Relaxed structures: C2/m SrBi2O4(100) on Cc Cu2SnS3(010)

3 cells of SrBi2O4(100) on 2 of Cu2SnS3(010), with [01-1] along [101]; the film is strained by +3.2% and +2.0% in the plane and −1.7% along its normal. The learned potential PET-MAD placed the film on the substrate, for up to three pairs of terminations. DFT then relaxed up to 6 Å on each side of the interface, with the rest of the substrate held and the rest of the film rigid, and the same atoms of each slab alone.

The interface (24 Bi, 32 Cu, 48 O, 48 S, 16 Sn and 12 Sr atoms), relaxed in r2SCAN+rVV10:
180
Lattice="-4.3878 6.2501 0 -8.8374 -6.2501 0 0 0 53.76" pbc="T T F"
S -10.974 -0.594 6.93
S -4.362 -0.594 6.93
S -8.677 -3.862 6.986
S -6.452 2.388 6.986
Sn -10.728 -2.849 7.607
Sn -4.116 -2.849 7.607
Cu -8.486 -5.966 7.662
Cu -6.261 0.284 7.662
Cu -7.728 -3.109 8.932
S -7.777 -0.799 8.901
S -1.165 -0.799 8.901
Cu -9.973 -0.039 8.925
Cu -3.36 -0.039 8.925
Cu -5.503 3.141 8.932
S -9.98 2.287 9.13
S -3.368 2.287 9.13
Sn -13.149 -0.056 10.811
Sn -6.536 -0.056 10.811
S -8.857 -3.797 10.854
Cu -11.063 -3.06 10.909
Cu -4.45 -3.06 10.909
S -10.859 -0.774 10.918
S -4.247 -0.774 10.918
S -6.633 2.453 10.854
Cu -9.942 0.071 12.815
Cu -3.33 0.071 12.815
Sn -7.642 -3.162 12.949
S -7.745 -0.661 12.914
S -1.133 -0.66 12.914
S -9.742 2.352 12.853
S -3.13 2.352 12.853
Sn -5.417 3.088 12.949
S -11.055 -0.787 14.617
S -4.442 -0.787 14.617
Cu -10.978 -3.067 14.731
Cu -4.365 -3.067 14.731
Cu -8.784 -6.192 14.76
Cu -6.559 0.058 14.76
S -8.861 -3.912 14.875
S -6.636 2.338 14.875
Sn -9.836 -0.037 16.543
Sn -3.223 -0.037 16.543
S -5.551 -3.786 16.578
S -7.548 -0.773 16.639
S -3.326 2.465 16.578
S -5.324 5.477 16.639
Cu -7.748 -3.054 16.677
Cu -5.523 3.196 16.677
Cu -8.861 -6.179 18.547
Cu -6.636 0.071 18.547
S -8.661 -3.898 18.585
S -11.052 -0.66 18.646
S -4.439 -0.661 18.646
S -6.436 2.352 18.585
Sn -10.948 -3.162 18.682
Sn -8.724 3.088 18.682
S -7.748 -0.787 20.349
S -1.136 -0.787 20.349
Cu -7.671 -3.067 20.464
Cu -9.865 0.058 20.493
Cu -3.253 0.058 20.493
Cu -5.447 3.183 20.464
S -5.554 -3.912 20.608
S -3.33 2.338 20.608
S -8.858 -3.785 22.311
Sn -13.142 -0.037 22.276
Sn -6.53 -0.037 22.276
S -6.633 2.465 22.311
Cu -11.054 -3.054 22.41
Cu -4.442 -3.054 22.41
S -10.855 -0.773 22.372
S -4.242 -0.773 22.372
Cu -9.892 0.129 24.214
S -1.175 -0.671 24.346
S -3.128 2.312 24.294
S -9.731 2.384 24.315
Sn -7.648 -3.151 24.425
S -7.718 -0.64 24.388
Cu -3.379 0.042 24.364
Sn -5.399 3.082 24.417
S -11.057 -0.763 25.949
Cu -8.78 -6.201 26.182
Cu -11.061 -3.022 26.209
Cu -4.38 -3.012 26.212
S -4.44 -0.748 26.232
S -8.938 -3.924 26.296
Cu -6.559 0.068 26.336
S -6.668 2.343 26.332
Cu -7.373 -2.888 27.548
Cu -5.147 3.423 27.559
Sn -9.989 0.011 27.997
S -5.42 -3.786 28.061
S -7.653 -0.778 28.108
S -5.318 5.576 28.097
Sn -3.196 0.129 28.163
S -3.197 2.56 28.161
O -3.773 -0.333 30.04
Bi -5.824 0.467 30.782
Bi -7.199 -3.779 30.95
Bi -4.161 4.533 31.007
Bi -3.917 -2.694 31.146
O -5.846 -1.785 31.199
O -11.723 0.185 31.303
Bi -2.26 1.671 31.318
Bi -9.679 -0.519 31.417
O -4.345 2.123 31.353
O -10.997 -2.42 31.54
O -9.609 1.816 31.496
O -6.418 0.614 32.742
O -7.921 -3.473 32.816
O -4.892 4.803 32.87
O -3.768 -2.44 33.15
O -2.336 1.443 33.317
O -9.685 -0.498 33.418
Sr -6.1 -1.758 33.931
Sr -11.978 0.299 34.008
Sr -4.606 2.337 33.974
Sr -9.691 -2.875 34.416
Sr -2.292 -0.825 34.438
Sr -8.189 1.34 34.363
O -6.066 -4.112 35.058
O -4.607 0.017 35.061
O -3.124 4.181 35.065
O -9.402 -5.327 35.554
O -7.919 -1.161 35.554
O -6.436 3.006 35.554
Bi -6.093 -4.124 37.068
Bi -4.61 0.043 37.068
Bi -3.127 4.21 37.068
O -9.937 -2.781 37.191
O -4.735 -2.268 37.154
O -2.582 -0.698 37.191
O -10.606 -0.185 37.154
O -8.454 1.386 37.191
O -3.252 1.899 37.154
Bi -8.607 -0.913 37.455
Bi -1.252 1.17 37.455
Bi -7.123 3.254 37.455
Bi -5.741 -1.913 40.316
Bi -11.612 0.17 40.316
Bi -4.258 2.254 40.316
O -3.741 -2.638 40.619
O -9.612 -0.555 40.619
O -4.409 -0.041 40.58
O -2.258 1.528 40.619
O -10.28 2.042 40.58
O -2.926 4.126 40.58
Bi -9.739 -2.874 40.706
Bi -2.385 -0.79 40.706
Bi -8.256 1.293 40.706
O -6.435 -1.667 42.214
O -12.306 0.417 42.214
O -4.952 2.5 42.214
O -9.764 -2.855 42.719
O -2.409 -0.772 42.719
O -8.28 1.311 42.719
Sr -6.158 -4.126 43.39
Sr -4.675 0.041 43.39
Sr -3.192 4.207 43.39
Sr -8.251 -1.041 43.79
Sr -0.897 1.042 43.79
Sr -6.768 3.126 43.79
O -4.666 -2.311 44.479
O -10.537 -0.228 44.479
O -3.182 1.855 44.479
O -7.974 -3.487 44.932
O -6.49 0.68 44.932
O -5.007 4.847 44.932
O -10.634 -2.542 46.507
Bi -4.629 -2.327 46.489
O -3.28 -0.458 46.507
Bi -10.5 -0.244 46.489
O -9.151 1.625 46.507
Bi -3.146 1.84 46.489
O -8.474 -0.964 46.558
O -1.12 1.119 46.558
O -6.991 3.203 46.558
Bi -8.641 -3.25 46.824
Bi -7.157 0.916 46.824
Bi -5.674 5.083 46.824

The strained slab of C2/m SrBi2O4(100) alone (24 Bi, 48 O and 12 Sr atoms), relaxed in r2SCAN+rVV10:
84
Lattice="-4.3878 6.2501 0 -8.8374 -6.2501 0 0 0 30.24" pbc="T T F"
Bi -7.184 -3.759 7.175
Bi -5.701 0.408 7.174
Bi -4.217 4.574 7.175
Bi -3.855 -2.597 7.536
O -11.073 -2.381 7.522
O -5.881 -1.875 7.464
Bi -9.726 -0.513 7.536
O -3.719 -0.298 7.521
O -11.752 0.208 7.465
Bi -2.372 1.57 7.536
O -9.59 1.785 7.522
O -4.398 2.292 7.464
O -7.872 -3.514 9.055
O -6.389 0.653 9.055
O -4.906 4.819 9.055
O -3.819 -2.608 9.539
O -9.69 -0.525 9.539
O -2.336 1.558 9.539
Sr -6.106 -1.793 10.214
Sr -11.977 0.29 10.214
Sr -4.623 2.374 10.214
Sr -9.684 -2.875 10.627
Sr -2.329 -0.792 10.627
Sr -8.2 1.292 10.627
O -6.086 -4.143 11.295
O -4.602 0.024 11.295
O -3.119 4.191 11.295
O -9.407 -5.33 11.787
O -7.923 -1.163 11.787
O -6.44 3.003 11.787
Bi -6.098 -4.126 13.302
Bi -4.615 0.04 13.302
Bi -3.132 4.207 13.302
O -9.941 -2.784 13.424
O -4.74 -2.271 13.387
O -2.587 -0.701 13.424
O -10.611 -0.187 13.387
O -8.458 1.383 13.424
O -3.257 1.896 13.387
Bi -8.611 -0.916 13.688
Bi -1.257 1.167 13.688
Bi -7.128 3.251 13.688
Bi -5.746 -1.916 16.549
Bi -11.617 0.168 16.549
Bi -4.263 2.251 16.549
O -4.414 -0.044 16.814
O -10.285 2.04 16.814
O -2.931 4.123 16.814
Bi -9.743 -2.877 16.939
O -3.746 -2.641 16.852
Bi -2.389 -0.793 16.939
O -9.617 -0.558 16.852
Bi -8.26 1.29 16.939
O -2.263 1.526 16.852
O -6.44 -1.67 18.447
O -12.311 0.414 18.447
O -4.957 2.497 18.447
O -9.768 -2.858 18.953
O -2.414 -0.775 18.953
O -8.285 1.309 18.953
Sr -6.163 -4.129 19.623
Sr -4.679 0.038 19.623
Sr -3.196 4.205 19.623
Sr -8.256 -1.044 20.023
Sr -0.902 1.039 20.023
Sr -6.773 3.123 20.023
O -4.67 -2.314 20.712
O -10.541 -0.231 20.712
O -3.187 1.853 20.712
O -7.978 -3.49 21.166
O -6.495 0.677 21.166
O -5.012 4.844 21.166
O -10.639 -2.545 22.74
Bi -4.634 -2.33 22.722
O -3.284 -0.461 22.74
Bi -10.505 -0.246 22.722
O -9.155 1.622 22.74
Bi -3.151 1.837 22.722
O -8.479 -0.967 22.791
O -1.124 1.116 22.791
O -6.995 3.2 22.791
Bi -8.645 -3.253 23.058
Bi -7.162 0.914 23.058
Bi -5.679 5.08 23.058

The interface (24 Bi, 32 Cu, 48 O, 48 S, 16 Sn and 12 Sr atoms), relaxed in r2SCAN+rVV10:
180
Lattice="-4.3878 6.2501 0 -8.8374 -6.2501 0 0 0 56" pbc="T T F"
S -7.597 -0.4 7.169
S -0.985 -0.4 7.169
Cu -9.453 -0.398 8.155
Cu -2.84 -0.398 8.155
Sn -8.854 -6.187 9.249
Sn -6.629 0.063 9.249
S -8.769 -3.705 9.402
S -6.544 2.545 9.402
S -10.976 -0.795 9.568
S -4.363 -0.795 9.568
Cu -10.746 -2.948 10.057
Cu -8.521 3.302 10.057
Cu -9.883 -0.013 11.422
Cu -3.27 -0.013 11.422
Sn -7.655 -3.153 11.528
S -7.689 -0.648 11.465
S -1.076 -0.648 11.465
S -9.787 2.267 11.51
S -3.174 2.267 11.51
Sn -5.431 3.097 11.528
S -11.055 -0.787 13.21
S -4.442 -0.787 13.21
Cu -10.978 -3.067 13.325
Cu -4.365 -3.067 13.325
Cu -8.784 -6.192 13.354
Cu -6.559 0.058 13.354
S -8.861 -3.912 13.468
S -6.636 2.338 13.468
Sn -9.836 -0.037 15.136
Sn -3.223 -0.037 15.136
S -5.551 -3.786 15.171
S -7.548 -0.773 15.232
S -3.326 2.465 15.171
S -5.324 5.477 15.232
Cu -7.748 -3.054 15.27
Cu -5.523 3.196 15.27
Cu -8.861 -6.179 17.141
Cu -6.636 0.071 17.141
S -8.661 -3.898 17.179
S -11.052 -0.66 17.24
S -4.439 -0.661 17.24
S -6.436 2.352 17.179
Sn -10.948 -3.162 17.275
Sn -8.724 3.088 17.275
S -7.748 -0.787 18.943
S -1.136 -0.787 18.943
Cu -7.671 -3.067 19.057
Cu -9.865 0.058 19.087
Cu -3.253 0.058 19.087
Cu -5.447 3.183 19.057
S -5.554 -3.912 19.201
S -3.33 2.338 19.201
S -8.858 -3.785 20.904
Sn -13.142 -0.037 20.869
Sn -6.53 -0.037 20.869
S -6.633 2.465 20.904
Cu -11.054 -3.054 21.003
Cu -4.442 -3.054 21.003
S -10.855 -0.773 20.965
S -4.242 -0.773 20.965
Cu -9.942 0.071 22.874
Cu -3.33 0.071 22.874
S -9.742 2.352 22.912
S -3.13 2.352 22.912
Sn -7.642 -3.162 23.008
S -7.745 -0.661 22.973
S -1.133 -0.66 22.973
Sn -5.417 3.088 23.008
S -11.055 -0.787 24.676
S -4.442 -0.787 24.676
Cu -8.784 -6.192 24.819
Cu -10.978 -3.067 24.79
Cu -4.365 -3.067 24.79
Cu -6.559 0.058 24.819
S -8.875 -3.917 24.932
S -6.648 2.334 24.924
S -5.544 -3.808 26.581
Sn -9.872 -0.053 26.636
Sn -3.253 -0.037 26.625
S -3.348 2.46 26.594
S -7.594 -0.852 26.653
Cu -5.516 3.171 26.729
S -5.348 5.452 26.697
Cu -7.722 -3.14 26.752
Cu -8.559 -5.92 28.13
Cu -6.382 0.282 28.085
S -6.575 2.415 28.619
S -8.644 -3.799 28.734
Sn -10.979 -3.151 28.693
S -11.031 -0.657 28.746
S -4.441 -0.62 28.722
Sn -4.524 -3.1 28.753
Cu -5.13 2.544 30.185
S -5.642 -3.843 30.636
S -3.075 2.179 30.633
Cu -7.843 -3.447 30.753
O -8.402 -3.158 32.621
Bi -8.597 -5.56 32.894
Bi -7.052 -1.174 32.883
Bi -5.744 2.892 32.982
Bi -10.413 -2.443 33.253
O -5.462 5.147 33.295
O -9.046 -0.62 33.38
Bi -3.089 -0.327 33.383
O -6.955 1.03 33.377
O -1.628 1.501 33.479
Bi -9.031 1.708 33.518
O -7.678 3.624 33.494
O -6.381 -1.695 34.73
O -12.122 0.625 34.731
O -4.835 2.622 34.774
O -10.297 -2.476 35.272
O -3.082 -0.337 35.383
O -8.901 1.67 35.523
Sr -8.078 -3.294 36.005
Sr -6.623 0.895 36.039
Sr -5.178 5.067 36.014
Sr -4.537 -2.194 36.406
Sr -10.392 -0.157 36.412
Sr -3.009 2.007 36.37
O -9.593 -5.103 37.073
O -8.1 -0.953 37.078
O -6.629 3.255 37.074
O -6.288 -3.906 37.57
O -4.805 0.261 37.57
O -3.322 4.428 37.57
Bi -9.597 -5.109 39.084
Bi -8.114 -0.943 39.084
Bi -6.63 3.224 39.084
O -9.472 -2.798 39.17
O -4.27 -2.285 39.207
O -2.118 -0.715 39.17
O -10.141 -0.202 39.207
O -7.989 1.368 39.17
O -2.787 1.882 39.207
Bi -11.471 -2.07 39.471
Bi -4.117 0.014 39.471
Bi -9.988 2.097 39.471
Bi -8.466 -3.153 42.332
Bi -6.983 1.013 42.332
Bi -5.5 5.18 42.332
O -10.466 -2.428 42.635
O -8.315 -0.859 42.596
O -3.111 -0.344 42.635
O -0.96 1.225 42.596
O -8.982 1.739 42.635
O -6.831 3.308 42.596
Bi -4.468 -2.192 42.722
Bi -10.339 -0.109 42.722
Bi -2.985 1.974 42.722
O -7.772 -3.4 44.23
O -6.288 0.767 44.23
O -4.805 4.934 44.23
O -4.443 -2.211 44.736
O -10.314 -0.128 44.736
O -2.96 1.956 44.736
Sr -9.532 -5.107 45.406
Sr -8.049 -0.94 45.406
Sr -6.566 3.227 45.406
Sr -5.956 -4.025 45.806
Sr -11.827 -1.942 45.806
Sr -4.472 0.142 45.806
O -9.541 -2.755 46.495
O -2.187 -0.672 46.495
O -8.058 1.412 46.495
O -6.233 -1.58 46.949
O -12.104 0.504 46.949
O -4.75 2.587 46.949
Bi -9.578 -2.739 48.505
O -3.573 -2.525 48.523
Bi -2.223 -0.656 48.505
O -9.444 -0.441 48.523
Bi -8.094 1.427 48.505
O -2.09 1.642 48.523
O -11.604 -2.019 48.574
O -4.25 0.065 48.574
O -10.121 2.148 48.574
Bi -5.566 -1.816 48.84
Bi -11.437 0.268 48.84
Bi -4.083 2.351 48.84
